Relaxed crystal structures

Mn9O10 (Cm), relaxed in r2SCAN+U:
{"group": "Cm", "cell": {"a": 5.889, "b": 3.274, "c": 24.862, "beta": 89.24}, "sites": [["Mn", "2a", 0, 0, 0], ["O", "2a", 0.3638, 0, 0.0392], ["Mn", "2a", 0.3496, 0, 0.1196], ["O", "2a", 0.6768, 0, 0.148], ["Mn", "2a", 0.686, 0, 0.2303], ["O", "2a", 0.3574, 0, 0.2583], ["Mn", "2a", 0.3377, 0, 0.3406], ["O", "2a", 0.6632, 0, 0.3685], ["Mn", "2a", 0.6757, 0, 0.4509], ["O", "2a", 0.3482, 0, 0.4773], ["Mn", "2a", 0.3457, 0, 0.5551], ["O", "2a", 0.6668, 0, 0.5551], ["O", "2a", 0.3397, 0, 0.6329], ["Mn", "2a", 0.6642, 0, 0.6594], ["O", "2a", 0.6426, 0, 0.7417], ["Mn", "2a", 0.314, 0, 0.7697], ["O", "2a", 0.3231, 0, 0.8519], ["Mn", "2a", 0.6503, 0, 0.8804], ["O", "2a", 0.6362, 0, 0.9608]]}

Ba3Mn5O8 (P-4), relaxed in r2SCAN+U:
{"group": "P-4", "cell": {"a": 5.461, "c": 8.842}, "sites": [["Ba", "1c", 0.5, 0.5, 0], ["Ba", "2g", 0, 0.5, 0.7147], ["Mn", "1a", 0, 0, 0], ["Mn", "2g", 0, 0.5, 0.2721], ["Mn", "1b", 0, 0, 0.5], ["Mn", "1d", 0.5, 0.5, 0.5], ["O", "4h", 0.1761, 0.2522, 0.1371], ["O", "4h", 0.2084, 0.7038, 0.4202]]}
